Relaxed structures: I4/mmm NbGa3(101) on P63/mmc C(0001)

3 cells of NbGa3(101) on 10 of C(0001), with [11-1] along [11-20]; the film is strained by +1.6% and −4.2% in the plane and +1.2% along its normal. The learned potential PET-MAD placed the film on the substrate, for up to three pairs of terminations. DFT then relaxed up to 6 Å on each side of the interface, with the rest of the substrate held and the rest of the film rigid, and the same atoms of each slab alone.

The strained slab of I4/mmm NbGa3(101) alone (36 Ga and 12 Nb atoms), relaxed in r2SCAN+rVV10:
48
Lattice="-4.912 0 0 -1.228 -10.6348 0 0 0 26.88" pbc="T T F"
Ga -4.297 -8.353 6.902
Ga -0.609 -4.806 6.9
Ga -1.837 -1.262 6.901
Ga -1.464 -7.146 7.609
Ga -2.692 -3.603 7.608
Ga -3.92 -0.059 7.608
Nb -2.484 -9.575 8.585
Nb -3.713 -6.03 8.586
Nb -4.941 -2.485 8.586
Ga -4.91 -8.566 9.474
Ga -1.226 -5.021 9.473
Ga -2.454 -1.476 9.474
Ga -2.41 -7.535 10.306
Ga -3.638 -3.99 10.306
Ga -4.866 -0.445 10.306
Ga -3.624 -10.067 11.191
Ga -4.852 -6.522 11.191
Ga -1.168 -2.977 11.191
Nb -1.141 -9.05 12.074
Nb -2.369 -5.505 12.073
Nb -3.596 -1.96 12.073
Ga -3.57 -8.043 12.947
Ga -4.798 -4.498 12.947
Ga -1.114 -0.953 12.947
Ga -4.761 -10.554 13.825
Ga -1.077 -7.009 13.825
Ga -2.305 -3.464 13.825
Ga -2.274 -9.513 14.707
Ga -3.502 -5.969 14.707
Ga -4.73 -2.424 14.707
Nb -4.689 -8.507 15.535
Nb -1.004 -4.962 15.535
Nb -2.232 -1.417 15.535
Ga -2.213 -7.519 16.472
Ga -3.441 -3.974 16.472
Ga -4.669 -0.429 16.472
Ga -3.485 -10.049 17.328
Ga -4.713 -6.504 17.328
Ga -1.029 -2.959 17.328
Ga -5.881 -9.028 18.356
Ga -2.197 -5.483 18.356
Ga -3.425 -1.938 18.356
Nb -3.357 -7.991 18.999
Nb -4.585 -4.446 18.999
Nb -0.901 -0.901 18.999
Ga -4.459 -10.475 19.946
Ga -5.687 -6.93 19.946
Ga -2.003 -3.386 19.946

The interface (80 C, 36 Ga and 12 Nb atoms), relaxed in r2SCAN+rVV10:
128
Lattice="-4.912 0 0 -1.228 -10.6348 0 0 0 40.32" pbc="T T F"
C -3.703 -9.221 6.81
C -1.247 -9.221 6.81
C -4.931 -8.512 6.81
C -2.475 -8.512 6.81
C -4.931 -7.094 6.81
C -2.475 -7.094 6.81
C -3.703 -6.386 6.81
C -1.247 -6.386 6.81
C -3.703 -4.967 6.81
C -1.247 -4.967 6.81
C -4.931 -4.259 6.81
C -2.475 -4.259 6.81
C -4.931 -2.84 6.81
C -2.475 -2.84 6.81
C -3.703 -2.132 6.81
C -1.247 -2.132 6.81
C -3.703 -0.713 6.81
C -1.247 -0.713 6.81
C -2.475 -0.005 6.81
C -0.019 -0.005 6.81
C -4.918 -9.928 10.314
C -2.462 -9.928 10.314
C -4.918 -8.51 10.314
C -2.462 -8.51 10.314
C -3.69 -7.801 10.314
C -1.234 -7.801 10.314
C -3.69 -6.383 10.314
C -1.234 -6.383 10.314
C -4.918 -5.674 10.314
C -2.462 -5.674 10.314
C -4.918 -4.256 10.314
C -2.462 -4.256 10.314
C -3.69 -3.547 10.314
C -1.234 -3.547 10.314
C -3.69 -2.129 10.314
C -1.234 -2.129 10.314
C -4.918 -1.42 10.314
C -2.462 -1.42 10.314
C -2.462 -0.002 10.314
C -0.006 -0.002 10.314
C -6.128 -10.587 13.729
C -3.672 -10.586 13.729
C -3.673 -9.166 13.73
C -1.218 -9.167 13.732
C -4.904 -8.46 13.732
C -2.447 -8.459 13.732
C -4.898 -7.04 13.734
C -2.442 -7.039 13.733
C -3.672 -6.332 13.733
C -1.216 -6.333 13.734
C -3.675 -4.912 13.732
C -1.219 -4.913 13.731
C -4.905 -4.206 13.73
C -2.448 -4.206 13.731
C -4.902 -2.786 13.728
C -2.445 -2.786 13.731
C -3.675 -2.079 13.73
C -1.219 -2.079 13.73
C -3.67 -0.659 13.729
C -1.215 -0.658 13.729
C -3.716 -10.542 17.126
C -1.258 -10.539 17.133
C -4.944 -9.831 17.137
C -2.49 -9.833 17.133
C -4.939 -8.411 17.134
C -2.484 -8.414 17.14
C -3.713 -7.701 17.139
C -1.258 -7.705 17.145
C -3.712 -6.28 17.135
C -1.258 -6.285 17.15
C -4.944 -5.576 17.13
C -2.486 -5.574 17.137
C -4.936 -4.155 17.127
C -2.482 -4.154 17.124
C -3.711 -3.45 17.125
C -1.255 -3.45 17.125
C -3.716 -2.031 17.12
C -1.259 -2.031 17.118
C -4.946 -1.324 17.124
C -2.49 -1.327 17.111
Ga -3.754 -7.384 20.487
Ga -4.988 -3.839 20.493
Ga -1.301 -0.289 20.494
Nb -4.88 -9.856 21.402
Nb -1.195 -6.311 21.399
Nb -2.423 -2.765 21.404
Ga -2.353 -8.824 22.043
Ga -3.581 -5.281 22.039
Ga -4.81 -1.736 22.045
Ga -4.738 -7.794 23.04
Ga -1.056 -4.251 23.043
Ga -2.285 -0.704 23.044
Ga -6.062 -10.347 23.923
Ga -2.378 -6.802 23.923
Ga -3.606 -3.259 23.924
Nb -3.599 -9.352 24.866
Nb -4.827 -5.808 24.865
Nb -1.143 -2.263 24.865
Ga -1.111 -8.328 25.667
Ga -2.34 -4.784 25.667
Ga -3.567 -1.239 25.667
Ga -3.527 -7.309 26.582
Ga -4.755 -3.764 26.582
Ga -1.071 -0.219 26.582
Ga -4.724 -9.814 27.464
Ga -1.04 -6.269 27.464
Ga -2.268 -2.724 27.464
Nb -2.232 -8.8 28.338
Nb -3.46 -5.255 28.338
Nb -4.688 -1.71 28.338
Ga -4.65 -7.788 29.208
Ga -0.966 -4.243 29.208
Ga -2.194 -0.698 29.208
Ga -5.829 -10.297 30.113
Ga -2.145 -6.752 30.113
Ga -3.373 -3.207 30.113
Ga -3.324 -9.261 30.916
Ga -4.552 -5.716 30.916
Ga -0.868 -2.171 30.916
Nb -5.748 -8.251 31.843
Nb -2.064 -4.706 31.843
Nb -3.292 -1.161 31.843
Ga -3.142 -7.218 32.809
Ga -4.37 -3.673 32.809
Ga -0.686 -0.128 32.809
Ga -4.067 -9.589 33.464
Ga -5.295 -6.044 33.464
Ga -1.611 -2.499 33.464

The strained slab of I4/mmm NbGa3(101) alone (36 Ga and 12 Nb atoms), relaxed in r2SCAN+rVV10:
48
Lattice="-4.912 0 0 -1.228 -10.6348 0 0 0 26.88" pbc="T T F"
Ga -3.726 -7.384 6.973
Ga -4.954 -3.839 6.973
Ga -1.27 -0.294 6.973
Nb -4.85 -9.857 7.886
Nb -1.166 -6.312 7.886
Nb -2.394 -2.767 7.886
Ga -2.325 -8.828 8.537
Ga -3.553 -5.283 8.537
Ga -4.781 -1.738 8.537
Ga -4.712 -7.796 9.526
Ga -1.028 -4.251 9.526
Ga -2.256 -0.706 9.526
Ga -6.028 -10.348 10.408
Ga -2.344 -6.803 10.408
Ga -3.572 -3.258 10.408
Nb -3.561 -9.351 11.348
Nb -4.789 -5.807 11.348
Nb -1.105 -2.262 11.348
Ga -1.072 -8.327 12.152
Ga -2.3 -4.782 12.152
Ga -3.528 -1.237 12.152
Ga -3.485 -7.307 13.066
Ga -4.713 -3.762 13.066
Ga -1.029 -0.217 13.066
Ga -4.682 -9.812 13.948
Ga -0.998 -6.267 13.948
Ga -2.226 -2.722 13.948
Nb -2.189 -8.798 14.822
Nb -3.417 -5.253 14.822
Nb -4.645 -1.708 14.822
Ga -4.608 -7.786 15.692
Ga -0.924 -4.241 15.692
Ga -2.152 -0.696 15.692
Ga -5.787 -10.295 16.597
Ga -2.103 -6.75 16.597
Ga -3.331 -3.205 16.597
Ga -3.281 -9.259 17.4
Ga -4.509 -5.714 17.4
Ga -0.825 -2.169 17.4
Nb -5.706 -8.249 18.326
Nb -2.022 -4.704 18.326
Nb -3.25 -1.159 18.326
Ga -3.099 -7.216 19.293
Ga -4.327 -3.671 19.293
Ga -0.643 -0.126 19.293
Ga -4.025 -9.587 19.948
Ga -5.253 -6.042 19.948
Ga -1.569 -2.497 19.948
